Relaxed structures from a DFT study of the reaction SiH3* → SiH2* + H* (decomposition of an adsorbed fragment; the group's H moves to a surface C atom that is two bonds from its site) at two neighbouring atoms of a step's edge (C-SiH3 and bare C) on otherwise H-covered 4H-SiC(0001) with bilayer steps

They can include metastable forms and reference structures, such as a clean host or a free molecule. Learned potentials proposed many of the starting structures, and made any amorphous part.

A slab (C80H65Si81, net moment 1 μB), relaxed in r2SCAN+rVV10 with the first 96 atoms held:
226
Lattice="12.2996 0 0 0 21.3035 0 0 0 22.5" pbc="T T F"
H 0 1.775 6
H 3.075 1.775 6
H 6.15 1.775 6
H 9.225 1.775 6
H 1.537 4.438 6
H 4.612 4.438 6
H 7.687 4.438 6
H 10.762 4.438 6
H 0 7.101 6
H 3.075 7.101 6
H 6.15 7.101 6
H 9.225 7.101 6
H 1.537 9.764 6
H 4.612 9.764 6
H 7.687 9.764 6
H 10.762 9.764 6
H 0 12.427 6
H 3.075 12.427 6
H 6.15 12.427 6
H 9.225 12.427 6
H 1.537 15.09 6
H 4.612 15.09 6
H 7.687 15.09 6
H 10.762 15.09 6
H 0 17.753 6
H 3.075 17.753 6
H 6.15 17.753 6
H 9.225 17.753 6
H 1.537 20.416 6
H 4.612 20.416 6
H 7.687 20.416 6
H 10.762 20.416 6
C 0 1.775 7.08
C 3.075 1.775 7.08
C 6.15 1.775 7.08
C 9.225 1.775 7.08
C 1.537 4.438 7.08
C 4.612 4.438 7.08
C 7.687 4.438 7.08
C 10.762 4.438 7.08
C 0 7.101 7.08
C 3.075 7.101 7.08
C 6.15 7.101 7.08
C 9.225 7.101 7.08
C 1.537 9.764 7.08
C 4.612 9.764 7.08
C 7.687 9.764 7.08
C 10.762 9.764 7.08
C 0 12.427 7.08
C 3.075 12.427 7.08
C 6.15 12.427 7.08
C 9.225 12.427 7.08
C 1.537 15.09 7.08
C 4.612 15.09 7.08
C 7.687 15.09 7.08
C 10.762 15.09 7.08
C 0 17.753 7.08
C 3.075 17.753 7.08
C 6.15 17.753 7.08
C 9.225 17.753 7.08
C 1.537 20.416 7.08
C 4.612 20.416 7.08
C 7.687 20.416 7.08
C 10.762 20.416 7.08
Si 0 0 7.707
Si 3.075 0 7.707
Si 6.15 0 7.707
Si 9.225 0 7.707
Si 1.537 2.663 7.707
Si 4.612 2.663 7.707
Si 7.687 2.663 7.707
Si 10.762 2.663 7.707
Si 0 5.326 7.707
Si 3.075 5.326 7.707
Si 6.15 5.326 7.707
Si 9.225 5.326 7.707
Si 1.537 7.989 7.707
Si 4.612 7.989 7.707
Si 7.687 7.989 7.707
Si 10.762 7.989 7.707
Si 0 10.652 7.707
Si 3.075 10.652 7.707
Si 6.15 10.652 7.707
Si 9.225 10.652 7.707
Si 1.537 13.315 7.707
Si 4.612 13.315 7.707
Si 7.687 13.315 7.707
Si 10.762 13.315 7.707
Si 0 15.978 7.707
Si 3.075 15.978 7.707
Si 6.15 15.978 7.707
Si 9.225 15.978 7.707
Si 1.537 18.641 7.707
Si 4.612 18.641 7.707
Si 7.687 18.641 7.707
Si 10.762 18.641 7.707
C 0.001 0.006 9.546
C 3.075 0.005 9.546
C 6.15 0.005 9.546
C 9.225 0.005 9.546
C 1.539 2.649 9.578
C 4.613 2.647 9.578
C 7.688 2.648 9.578
C 10.763 2.648 9.578
C 0.001 5.296 9.601
C 3.078 5.298 9.598
C 6.149 5.295 9.599
C 9.226 5.296 9.602
C 1.539 7.968 9.602
C 4.615 7.989 9.623
C 7.688 7.96 9.597
C 10.763 7.968 9.604
C 0.002 10.644 9.61
C 3.078 10.646 9.617
C 6.151 10.649 9.613
C 9.228 10.644 9.607
C 1.526 13.327 9.578
C 4.608 13.319 9.6
C 7.691 13.324 9.588
C 10.759 13.32 9.597
C 3.074 15.994 9.6
C 6.149 15.994 9.6
C 9.225 15.996 9.6
C 12.298 15.996 9.6
C 1.537 18.676 9.649
C 4.612 18.676 9.649
C 7.687 18.676 9.649
C 10.762 18.677 9.649
Si 0.001 1.755 10.172
Si 3.075 1.754 10.172
Si 6.15 1.754 10.172
Si 9.225 1.755 10.172
Si 1.54 4.4 10.229
Si 4.613 4.397 10.228
Si 7.688 4.399 10.229
Si 10.764 4.399 10.23
Si 0.002 7.065 10.234
Si 3.079 7.068 10.231
Si 6.149 7.064 10.232
Si 9.227 7.065 10.237
Si 1.541 9.743 10.247
Si 10.765 9.744 10.246
Si 7.689 9.751 10.231
Si -0.001 12.43 10.203
Si 3.053 12.436 10.192
Si 6.158 12.435 10.199
Si 9.222 12.428 10.21
Si 1.534 15.1 10.21
Si 4.611 15.1 10.216
Si 7.688 15.101 10.213
Si 10.761 15.101 10.214
Si -0.001 17.772 10.245
Si 3.074 17.771 10.245
Si 6.15 17.771 10.245
Si 9.225 17.772 10.245
Si 4.619 9.777 10.298
Si 1.538 20.495 10.256
Si 4.613 20.495 10.257
Si 7.688 20.495 10.257
Si 10.763 20.496 10.256
H 0.01 12.468 11.695
H 2.961 12.489 11.666
H 6.205 12.473 11.682
H 9.211 12.451 11.702
H 1.536 15.082 11.7
H 4.611 15.096 11.707
H 7.687 15.089 11.703
H 10.761 15.094 11.705
H 0 17.737 11.736
H 3.074 17.736 11.736
H 6.15 17.735 11.736
H 9.225 17.736 11.736
C 0.002 1.584 12.047
C 3.075 1.582 12.047
C 6.151 1.583 12.047
C 9.227 1.583 12.048
C 1.54 4.29 12.116
C 4.612 4.282 12.115
C 7.691 4.286 12.117
C 10.766 4.288 12.117
C 0.005 6.989 12.122
C 3.08 6.983 12.111
C 6.147 6.96 12.115
C 9.235 6.981 12.127
C 7.69 9.476 12.056
C 1.55 9.628 12.124
C 10.772 9.638 12.122
C 4.626 9.696 12.215
Si 1.538 0.514 12.346
Si 4.613 0.515 12.346
Si 7.689 0.515 12.346
Si 10.764 0.516 12.346
H 1.552 10.643 12.547
H 10.775 10.651 12.546
Si 0.004 3.358 12.719
Si 3.075 3.355 12.718
Si 6.152 3.357 12.718
Si 9.228 3.358 12.719
Si 1.542 6.082 12.732
Si 4.607 6.068 12.731
Si 7.693 6.074 12.736
Si 10.773 6.077 12.739
Si 3.08 8.75 12.761
Si 6.154 8.726 12.758
Si 0.008 8.766 12.753
Si 9.242 8.771 12.761
H 4.292 12.449 13.118
Si 4.838 11.126 13.465
H 1.538 21.197 13.697
H 4.613 21.198 13.697
H 7.689 21.198 13.697
H 10.764 21.198 13.697
H 6.285 11.301 13.76
H 0.005 3.348 14.209
H 3.075 3.345 14.208
H 6.151 3.348 14.209
H 9.228 3.347 14.209
H 1.548 6.092 14.223
H 4.605 6.085 14.222
H 7.686 6.086 14.227
H 10.776 6.084 14.23
H 3.041 8.679 14.246
H 6.182 8.695 14.248
H 0.005 8.768 14.243
H 9.226 8.782 14.25
H 4.181 10.69 14.724
